Relaxed structures: Fm-3m NaF(100) on I-42d CuInSe2(110)

9 cells of NaF(100) on 2 of CuInSe2(110), with [01-3] along [1-11]; the film is strained by +4.2% and −1.9% in the plane and −0.1% along its normal. The learned potential PET-MAD placed the film on the substrate, for up to three pairs of terminations. DFT then relaxed up to 6 Å on each side of the interface, with the rest of the substrate held and the rest of the film rigid, and the same atoms of each slab alone.

The interface (22 Cu, 72 F, 22 In, 72 Na and 44 Se atoms), relaxed in r2SCAN+rVV10:
232
Lattice="7.1032 0 0 2.323 13.3781 0 0 0 53.76" pbc="T T F"
Se 2.553 0.927 7.097
Se 7.266 7.616 7.097
Se 4.715 4.078 7.263
Se 2.325 10.767 7.263
Cu 2.667 3.074 7.985
In 5.195 6.515 7.968
Cu 7.38 9.763 7.985
In 2.805 13.204 7.968
Cu 3.309 0.126 9.206
Cu 8.022 6.815 9.206
Se 1.193 4.343 9.309
Se 5.906 11.032 9.309
In 5.916 3.265 9.41
In 3.526 9.954 9.41
Se 5.732 0.689 9.541
Se 3.342 7.378 9.541
Se 2.285 0.762 11.309
Se 6.998 7.451 11.309
In 2.359 3.377 11.433
Cu 4.705 6.684 11.416
In 7.072 10.066 11.433
Cu 9.418 13.373 11.416
Se 4.801 4.273 11.567
Se 2.411 10.962 11.567
Se 5.988 0.937 13.357
Se 3.598 7.626 13.357
In 3.552 0 13.481
Cu 5.908 3.345 13.481
In 1.161 6.689 13.481
Cu 3.518 10.034 13.481
Se 1.099 4.08 13.604
Se 5.812 10.769 13.604
Se 4.65 4.08 15.403
Se 2.26 10.769 15.403
In 0 0 15.527
Cu 2.357 3.345 15.527
In 4.713 6.689 15.527
Cu 7.07 10.034 15.527
Se 2.436 0.937 15.65
Se 7.149 7.626 15.65
Se 1.241 4.282 17.449
Se 5.954 10.971 17.449
Cu 3.552 0 17.572
In 5.908 3.345 17.572
Cu 1.161 6.689 17.572
In 3.518 10.034 17.572
Se 5.845 0.735 17.696
Se 3.455 7.424 17.696
Se 2.294 0.735 19.494
Se 7.007 7.424 19.494
Cu 0 0 19.618
In 2.357 3.345 19.618
Cu 4.713 6.689 19.618
In 7.07 10.034 19.618
Se 4.793 4.282 19.742
Se 2.403 10.971 19.742
Se 5.988 0.937 21.54
Se 3.598 7.626 21.54
In 3.552 0 21.664
Cu 5.908 3.345 21.664
In 1.161 6.689 21.664
Cu 3.518 10.034 21.664
Se 1.099 4.08 21.787
Se 5.812 10.769 21.787
Se 2.243 10.772 23.549
Se 4.658 4.081 23.584
In 7.098 -0.001 23.693
In 4.694 6.685 23.708
Cu 7.076 9.967 23.682
Se 2.401 0.992 23.781
Cu 2.333 3.428 23.775
Se 7.146 7.572 23.863
Se 5.956 10.971 25.568
In 5.981 3.36 25.719
In 3.532 10.018 25.677
Cu 5.756 13.359 25.668
Se 5.745 0.759 25.8
Se 1.302 4.296 25.79
Se 3.35 7.426 25.838
Cu 8.087 6.714 25.931
Cu 2.634 13.191 27.091
Cu 5.083 6.607 27.174
Se 2.421 0.483 27.749
In 2.638 2.981 27.675
In 7.134 10.019 27.672
Se 2.455 10.957 27.841
Se 4.857 4.315 27.857
Se 7.082 7.478 27.947
F 6.532 10.878 29.632
F 2.43 2.791 29.963
Na 3.328 0.069 30.432
Na 0.38 1.629 30.489
Na 4.247 10.447 30.477
Na 8.608 11.97 30.548
F 5.388 0.804 30.641
Na 4.649 3.196 30.61
Na 5.906 6.09 30.607
Na 1.664 4.748 30.723
Na 2.997 7.557 30.682
Na 7.231 8.849 30.725
F 3.588 12.736 30.735
F 6.754 3.826 30.757
F 3.796 5.384 30.79
F 5.074 8.334 30.771
F 2.151 9.744 30.803
F 8.025 6.788 30.924
F 3.319 0.114 32.855
Na 5.428 0.868 32.886
F 0.443 1.602 32.895
F 4.581 3.063 32.923
F 4.352 10.555 32.926
F 8.479 12.009 32.904
Na 3.517 12.745 32.923
Na 2.502 2.355 33.001
Na 6.7 3.849 32.96
F 1.73 4.525 33.019
Na 3.809 5.352 32.99
F 5.912 6.065 33.021
F 3.004 7.564 33.048
Na 5.101 8.287 32.98
F 7.187 9.1 33.012
Na 2.233 9.773 32.983
Na 8.011 6.806 33.07
Na 6.417 11.265 33.056
Na 3.305 0.127 35.229
F 5.406 0.86 35.223
Na 0.399 1.606 35.227
Na 4.608 3.092 35.237
Na 4.318 10.525 35.245
Na 8.528 12.021 35.236
F 3.526 12.76 35.23
F 2.51 2.328 35.259
F 6.709 3.82 35.259
Na 1.707 4.573 35.269
F 3.81 5.309 35.279
Na 5.906 6.066 35.267
F 8.012 6.811 35.304
Na 3.018 7.553 35.278
F 5.115 8.312 35.277
Na 7.219 9.041 35.271
F 2.214 9.805 35.267
F 6.417 11.293 35.279
F 3.302 0.122 37.542
Na 5.404 0.865 37.542
F 0.403 1.608 37.542
Na 2.505 2.351 37.542
F 4.607 3.095 37.542
Na 6.709 3.838 37.542
F 1.708 4.581 37.542
Na 3.81 5.324 37.542
F 5.913 6.068 37.542
Na 8.015 6.811 37.542
F 3.014 7.554 37.542
Na 5.116 8.297 37.542
F 7.218 9.04 37.542
Na 2.217 9.784 37.542
F 4.319 10.527 37.542
Na 6.421 11.27 37.542
F 8.524 12.013 37.542
Na 3.523 12.757 37.542
Na 3.302 0.122 39.813
F 5.404 0.865 39.813
Na 0.403 1.608 39.813
F 2.505 2.351 39.813
Na 4.607 3.095 39.813
F 6.709 3.838 39.813
Na 1.708 4.581 39.813
F 3.81 5.324 39.813
Na 5.913 6.068 39.813
F 8.015 6.811 39.813
Na 3.014 7.554 39.813
F 5.116 8.297 39.813
Na 7.218 9.04 39.813
F 2.217 9.784 39.813
Na 4.319 10.527 39.813
F 6.421 11.27 39.813
Na 8.524 12.013 39.813
F 3.523 12.757 39.813
F 3.302 0.122 42.084
Na 5.404 0.865 42.084
F 0.403 1.608 42.084
Na 2.505 2.351 42.084
F 4.607 3.095 42.084
Na 6.709 3.838 42.084
F 1.708 4.581 42.084
Na 3.81 5.324 42.084
F 5.913 6.068 42.084
Na 8.015 6.811 42.084
F 3.014 7.554 42.084
Na 5.116 8.297 42.084
F 7.218 9.04 42.084
Na 2.217 9.784 42.084
F 4.319 10.527 42.084
Na 6.421 11.27 42.084
F 8.524 12.013 42.084
Na 3.523 12.757 42.084
Na 3.306 0.126 44.371
F 5.41 0.869 44.365
Na 0.407 1.613 44.371
F 2.511 2.355 44.365
Na 4.612 3.099 44.371
F 6.716 3.842 44.365
Na 1.713 4.586 44.371
F 3.817 5.328 44.365
Na 5.917 6.072 44.371
F 8.021 6.814 44.365
Na 3.018 7.559 44.371
F 5.122 8.301 44.365
Na 7.223 9.045 44.371
F 2.223 9.787 44.365
Na 4.324 10.531 44.371
F 6.428 11.274 44.365
Na 8.528 12.018 44.371
F 3.529 12.76 44.365
Na 5.403 0.865 46.639
Na 2.504 2.351 46.639
Na 6.708 3.837 46.639
Na 3.81 5.324 46.639
Na 8.014 6.81 46.639
Na 5.115 8.297 46.639
Na 2.216 9.783 46.639
Na 6.42 11.27 46.639
Na 3.522 12.756 46.639
F 3.302 0.121 46.671
F 0.403 1.608 46.671
F 4.608 3.094 46.671
F 1.709 4.581 46.671
F 5.913 6.067 46.671
F 3.014 7.554 46.671
F 7.218 9.04 46.671
F 4.32 10.527 46.671
F 8.524 12.013 46.671

The strained slab of Fm-3m NaF(100) alone (72 F and 72 Na atoms), relaxed in r2SCAN+rVV10:
144
Lattice="7.1032 0 0 2.323 13.3781 0 0 0 30.24" pbc="T T F"
F 5.411 0.864 7.119
F 2.512 2.352 7.121
Na 4.614 3.095 7.149
F 6.716 3.838 7.12
F 3.819 5.325 7.118
F 8.022 6.811 7.12
Na 3.02 7.553 7.15
F 5.121 8.298 7.119
F 2.224 9.784 7.12
F 6.426 11.268 7.118
F 3.531 12.757 7.123
Na 3.308 0.122 7.156
Na 0.409 1.607 7.152
Na 1.712 4.587 7.152
Na 5.919 6.069 7.151
Na 7.227 9.038 7.151
Na 4.326 10.527 7.152
Na 8.532 12.012 7.152
F 3.31 0.122 9.429
Na 5.412 0.864 9.422
F 0.412 1.607 9.429
Na 2.513 2.35 9.421
F 4.615 3.094 9.427
Na 6.717 3.835 9.423
F 1.716 4.583 9.429
Na 3.818 5.322 9.422
F 5.921 6.067 9.427
Na 8.022 6.811 9.424
F 3.022 7.554 9.428
Na 5.123 8.298 9.422
F 7.225 9.04 9.428
Na 2.224 9.784 9.422
F 4.327 10.528 9.428
Na 6.428 11.27 9.421
F 8.53 12.013 9.429
Na 3.529 12.756 9.423
Na 3.31 0.121 11.711
F 5.413 0.865 11.711
Na 0.412 1.607 11.711
F 2.515 2.351 11.71
Na 4.616 3.094 11.711
F 6.718 3.838 11.71
Na 1.717 4.58 11.71
F 3.82 5.325 11.71
Na 5.921 6.067 11.71
F 8.024 6.812 11.711
Na 3.022 7.553 11.71
F 5.125 8.298 11.71
Na 7.227 9.04 11.711
F 2.226 9.785 11.71
Na 4.327 10.527 11.711
F 6.43 11.271 11.71
Na 8.532 12.013 11.711
F 3.531 12.757 11.71
F 3.311 0.121 13.993
Na 5.414 0.865 13.993
F 0.413 1.608 13.993
Na 2.515 2.351 13.993
F 4.617 3.094 13.993
Na 6.719 3.838 13.993
F 1.718 4.581 13.993
Na 3.82 5.324 13.993
F 5.922 6.067 13.993
Na 8.024 6.811 13.993
F 3.023 7.554 13.993
Na 5.126 8.297 13.993
F 7.228 9.04 13.993
Na 2.227 9.783 13.993
F 4.329 10.527 13.993
Na 6.431 11.27 13.993
F 8.533 12.013 13.993
Na 3.532 12.756 13.993
Na 3.311 0.121 16.264
F 5.414 0.865 16.264
Na 0.413 1.608 16.264
F 2.515 2.351 16.264
Na 4.617 3.094 16.264
F 6.719 3.838 16.264
Na 1.718 4.581 16.264
F 3.82 5.324 16.264
Na 5.922 6.067 16.264
F 8.024 6.811 16.264
Na 3.023 7.554 16.264
F 5.126 8.297 16.264
Na 7.228 9.04 16.264
F 2.227 9.783 16.264
Na 4.329 10.527 16.264
F 6.431 11.27 16.264
Na 8.533 12.013 16.264
F 3.532 12.756 16.264
F 3.311 0.121 18.535
Na 5.414 0.865 18.535
F 0.413 1.608 18.535
Na 2.515 2.351 18.535
F 4.617 3.094 18.535
Na 6.719 3.838 18.535
F 1.718 4.581 18.535
Na 3.82 5.324 18.535
F 5.922 6.067 18.535
Na 8.024 6.811 18.535
F 3.023 7.554 18.535
Na 5.126 8.297 18.535
F 7.228 9.04 18.535
Na 2.227 9.783 18.535
F 4.329 10.527 18.535
Na 6.431 11.27 18.535
F 8.533 12.013 18.535
Na 3.532 12.756 18.535
Na 3.316 0.126 20.821
F 5.42 0.869 20.816
Na 0.417 1.613 20.821
F 2.521 2.355 20.816
Na 4.622 3.099 20.821
F 6.726 3.841 20.816
Na 1.723 4.585 20.821
F 3.827 5.328 20.816
Na 5.927 6.072 20.821
F 8.031 6.814 20.816
Na 3.028 7.558 20.821
F 5.132 8.301 20.816
Na 7.233 9.045 20.821
F 2.233 9.787 20.816
Na 4.334 10.531 20.821
F 6.438 11.274 20.816
Na 8.538 12.018 20.821
F 3.539 12.76 20.816
F 3.312 0.121 23.122
Na 5.413 0.864 23.089
F 0.413 1.608 23.122
Na 2.514 2.351 23.089
F 4.617 3.094 23.122
Na 6.718 3.837 23.089
F 1.718 4.581 23.122
Na 3.819 5.324 23.089
F 5.923 6.067 23.122
Na 8.024 6.81 23.089
F 3.024 7.553 23.122
Na 5.125 8.297 23.089
F 7.228 9.04 23.122
Na 2.226 9.783 23.089
F 4.329 10.526 23.122
Na 6.43 11.27 23.089
F 8.534 12.013 23.122
Na 3.532 12.756 23.089
